Relaxed structures from a DFT study of Co(NO) adsorbed on Si-terminated CoSi2(111)

They can include metastable forms and reference structures, such as a clean host or a free molecule. Learned potentials proposed many of the starting structures, and made any amorphous part.

A slab (Co37NOSi72), relaxed in rev-vdW-DF2 with the first 54 atoms held:
111
Lattice="11.3475 0 0 -5.6737 9.8272 0 0 0 27.5" pbc="T T F"
Si 0 2.184 6
Si 3.783 2.184 6
Si 7.565 2.184 6
Si -1.891 5.46 6
Si 1.891 5.46 6
Si 5.674 5.46 6
Si -3.782 8.735 6
Si 0 8.735 6
Si 3.783 8.735 6
Co 1.891 1.092 6.772
Co 5.674 1.092 6.772
Co 9.456 1.092 6.772
Co 0 4.368 6.772
Co 3.783 4.368 6.772
Co 7.565 4.368 6.772
Co -1.891 7.643 6.772
Co 1.891 7.643 6.772
Co 5.674 7.643 6.772
Si 0 0 7.544
Si 3.783 0 7.544
Si 7.565 0 7.544
Si -1.891 3.276 7.544
Si 1.891 3.276 7.544
Si 5.674 3.276 7.544
Si -3.783 6.552 7.544
Si 0 6.552 7.544
Si 3.783 6.552 7.544
Si 1.891 1.092 9.088
Si 5.674 1.092 9.088
Si 9.456 1.092 9.088
Si 0 4.368 9.088
Si 3.783 4.368 9.088
Si 7.565 4.368 9.088
Si -1.891 7.643 9.088
Si 1.891 7.643 9.088
Si 5.674 7.643 9.088
Co 0 0 9.861
Co 3.783 0 9.861
Co 7.565 0 9.861
Co -1.891 3.276 9.861
Co 1.891 3.276 9.861
Co 5.674 3.276 9.861
Co -3.783 6.552 9.861
Co 0 6.552 9.861
Co 3.783 6.552 9.861
Si 0 2.184 10.633
Si 3.783 2.184 10.633
Si 7.565 2.184 10.633
Si -1.891 5.46 10.633
Si 1.891 5.46 10.633
Si 5.674 5.46 10.633
Si -3.782 8.735 10.633
Si 0 8.735 10.633
Si 3.783 8.735 10.633
Si -1.852 3.253 12.197
Si 1.923 3.253 12.197
Si 5.709 3.253 12.193
Si -3.745 6.533 12.193
Si 0.034 6.528 12.185
Si 3.814 6.533 12.193
Si -5.638 9.811 12.197
Si -1.862 9.81 12.184
Si 1.929 9.81 12.185
Co 3.81 2.162 12.941
Co 7.602 2.163 12.943
Co -1.855 5.438 12.943
Co 1.917 5.438 12.94
Co 5.705 5.442 12.931
Co -3.75 8.722 12.941
Co 0.029 8.719 12.918
Co 3.814 8.723 12.94
Co 0.033 2.165 12.951
Si 1.918 1.076 13.737
Si 5.701 1.085 13.711
Si 9.484 1.077 13.736
Si 0.027 4.351 13.736
Si 3.806 4.35 13.707
Si 7.592 4.352 13.709
Si -1.871 7.624 13.711
Si 1.924 7.624 13.707
Si 5.701 7.632 13.707
Si 0.029 8.719 15.163
Si 0.032 2.166 15.27
Si 3.821 2.159 15.259
Si 7.586 2.159 15.26
Si 5.704 5.442 15.252
Si -1.86 5.454 15.26
Si 1.919 5.454 15.257
Si -3.742 8.714 15.259
Si 3.801 8.714 15.257
Co 5.704 1.053 16.013
Co 3.805 4.348 16.003
Co 7.599 4.348 16.007
Co -1.843 7.637 16.013
Co 1.897 7.64 16.01
Co 5.702 7.634 16.003
Co 1.927 1.071 16.061
Co 9.48 1.072 16.058
Co 0.029 4.357 16.058
Si -1.872 3.265 16.698
Si 1.921 3.265 16.701
Si 5.696 3.263 16.675
Si -3.76 6.539 16.675
Si 3.803 6.539 16.672
Si -5.65 9.807 16.701
Si 3.781 0.001 16.781
Si 7.616 0.003 16.779
Si 0.023 6.506 16.779
Co 0.024 8.721 17.546
N 0.023 8.718 19.188
O 0.014 8.718 20.351

A slab (Co37NOSi72), relaxed in rev-vdW-DF2 with the first 54 atoms held:
111
Lattice="11.3475 0 0 -5.6737 9.8272 0 0 0 27.5" pbc="T T F"
Si 0 2.184 6
Si 3.783 2.184 6
Si 7.565 2.184 6
Si -1.891 5.46 6
Si 1.891 5.46 6
Si 5.674 5.46 6
Si -3.782 8.735 6
Si 0 8.735 6
Si 3.783 8.735 6
Co 1.891 1.092 6.772
Co 5.674 1.092 6.772
Co 9.456 1.092 6.772
Co 0 4.368 6.772
Co 3.783 4.368 6.772
Co 7.565 4.368 6.772
Co -1.891 7.643 6.772
Co 1.891 7.643 6.772
Co 5.674 7.643 6.772
Si 0 0 7.544
Si 3.783 0 7.544
Si 7.565 0 7.544
Si -1.891 3.276 7.544
Si 1.891 3.276 7.544
Si 5.674 3.276 7.544
Si -3.783 6.552 7.544
Si 0 6.552 7.544
Si 3.783 6.552 7.544
Si 1.891 1.092 9.088
Si 5.674 1.092 9.088
Si 9.456 1.092 9.088
Si 0 4.368 9.088
Si 3.783 4.368 9.088
Si 7.565 4.368 9.088
Si -1.891 7.643 9.088
Si 1.891 7.643 9.088
Si 5.674 7.643 9.088
Co 0 0 9.861
Co 3.783 0 9.861
Co 7.565 0 9.861
Co -1.891 3.276 9.861
Co 1.891 3.276 9.861
Co 5.674 3.276 9.861
Co -3.783 6.552 9.861
Co 0 6.552 9.861
Co 3.783 6.552 9.861
Si 0 2.184 10.633
Si 3.783 2.184 10.633
Si 7.565 2.184 10.633
Si -1.891 5.46 10.633
Si 1.891 5.46 10.633
Si 5.674 5.46 10.633
Si -3.782 8.735 10.633
Si 0 8.735 10.633
Si 3.783 8.735 10.633
Si -1.855 3.259 12.184
Si 1.926 3.26 12.197
Si 5.702 3.259 12.184
Si -3.749 6.529 12.193
Si 0.038 6.529 12.197
Si 3.813 6.529 12.197
Si -5.643 9.809 12.193
Si -1.855 9.809 12.193
Si 1.924 9.804 12.184
Co 0.03 2.173 12.94
Co 3.814 2.171 12.941
Co 7.592 2.168 12.918
Co -1.856 5.439 12.942
Co 5.7 5.438 12.941
Co -3.753 8.718 12.931
Co 0.035 8.715 12.942
Co 3.807 8.714 12.94
Co 1.923 5.441 12.951
Si 1.917 1.081 13.707
Si 5.692 1.073 13.711
Si 9.488 1.074 13.706
Si 0.026 4.354 13.736
Si 3.808 4.353 13.737
Si 7.59 4.361 13.711
Si -1.865 7.628 13.709
Si 1.916 7.627 13.736
Si 5.696 7.627 13.707
Si 7.591 2.169 15.163
Si 0.015 2.164 15.257
Si 3.82 2.164 15.259
Si -1.873 5.436 15.259
Si 1.92 5.443 15.27
Si 5.709 5.437 15.259
Si -3.755 8.719 15.252
Si 0.029 8.731 15.259
Si 3.807 8.732 15.257
Co 1.916 1.084 16.003
Co 5.719 1.087 16.013
Co 9.459 1.091 16.009
Co 7.592 4.33 16.013
Co -1.86 7.625 16.006
Co 5.693 7.625 16.003
Co 0.021 4.349 16.058
Co 3.815 4.349 16.061
Co 1.917 7.635 16.058
Si 1.912 3.257 16.701
Si -3.764 6.54 16.675
Si 0.016 6.542 16.698
Si 3.809 6.543 16.701
Si -5.656 9.817 16.672
Si -1.872 9.816 16.675
Si -1.843 3.281 16.779
Si 5.669 3.279 16.781
Si 1.912 9.784 16.779
Co 7.586 2.172 17.546
N 7.586 2.174 19.188
O 7.58 2.179 20.351

A slab (Co37NOSi72), relaxed in rev-vdW-DF2 with the first 54 atoms held:
111
Lattice="11.3475 0 0 -5.6737 9.8272 0 0 0 27.5" pbc="T T F"
Si 0 2.184 6
Si 3.783 2.184 6
Si 7.565 2.184 6
Si -1.891 5.46 6
Si 1.891 5.46 6
Si 5.674 5.46 6
Si -3.782 8.735 6
Si 0 8.735 6
Si 3.783 8.735 6
Co 1.891 1.092 6.772
Co 5.674 1.092 6.772
Co 9.456 1.092 6.772
Co 0 4.368 6.772
Co 3.783 4.368 6.772
Co 7.565 4.368 6.772
Co -1.891 7.643 6.772
Co 1.891 7.643 6.772
Co 5.674 7.643 6.772
Si 0 0 7.544
Si 3.783 0 7.544
Si 7.565 0 7.544
Si -1.891 3.276 7.544
Si 1.891 3.276 7.544
Si 5.674 3.276 7.544
Si -3.783 6.552 7.544
Si 0 6.552 7.544
Si 3.783 6.552 7.544
Si 1.891 1.092 9.088
Si 5.674 1.092 9.088
Si 9.456 1.092 9.088
Si 0 4.368 9.088
Si 3.783 4.368 9.088
Si 7.565 4.368 9.088
Si -1.891 7.643 9.088
Si 1.891 7.643 9.088
Si 5.674 7.643 9.088
Co 0 0 9.861
Co 3.783 0 9.861
Co 7.565 0 9.861
Co -1.891 3.276 9.861
Co 1.891 3.276 9.861
Co 5.674 3.276 9.861
Co -3.783 6.552 9.861
Co 0 6.552 9.861
Co 3.783 6.552 9.861
Si 0 2.184 10.633
Si 3.783 2.184 10.633
Si 7.565 2.184 10.633
Si -1.891 5.46 10.633
Si 1.891 5.46 10.633
Si 5.674 5.46 10.633
Si -3.782 8.735 10.633
Si 0 8.735 10.633
Si 3.783 8.735 10.633
Si 7.585 0.007 12.2
Si 5.707 3.242 12.187
Si -1.864 3.255 12.191
Si 1.922 3.258 12.189
Si -3.756 6.532 12.173
Si 0.026 6.548 12.195
Si 3.812 6.544 12.178
Si -5.647 9.818 12.184
Si -1.862 9.818 12.192
Co 0.022 2.17 12.935
Co -1.878 5.45 12.936
Co 5.701 5.425 12.928
Co 1.922 5.454 12.936
Co -3.751 8.719 12.929
Co 3.792 8.737 12.94
Co 3.807 2.166 12.951
Co 7.598 2.186 12.982
Co 0.019 8.739 12.954
Si 5.686 7.642 13.642
Si 1.907 1.07 13.721
Si 3.781 4.343 13.724
Si 0.019 4.358 13.698
Si -1.872 7.633 13.718
Si 1.909 7.642 13.719
Si 5.699 1.097 13.755
Si 9.484 1.072 13.763
Si 7.609 4.362 13.765
Si 5.69 5.358 15.136
Si 0.031 2.179 15.247
Si -1.842 5.448 15.23
Si 1.915 5.432 15.241
Si -3.771 8.718 15.226
Si 3.794 2.167 15.274
Si 7.634 2.218 15.315
Si 3.857 8.684 15.274
Si 0.037 8.765 15.27
Co 5.721 7.532 15.918
Co 1.895 1.041 16.027
Co 0.026 4.364 15.997
Co -1.854 7.653 16.026
Co 1.914 7.66 16.026
Co 9.538 1.035 16.084
Co 5.727 1.137 16.078
Co 3.8 4.33 16.058
Co 7.602 4.449 16.136
Si 3.823 0.015 16.691
Si 7.597 0.007 16.717
Si 1.89 3.235 16.688
Si -1.848 3.255 16.718
Si 0.035 6.546 16.672
Si 5.685 3.282 16.862
Si 3.576 6.476 16.852
Si -5.602 9.727 16.875
Si -3.521 6.593 17.018
Co 5.566 5.626 17.35
N 6.358 7.358 17.694
O 6.037 8.633 18.274
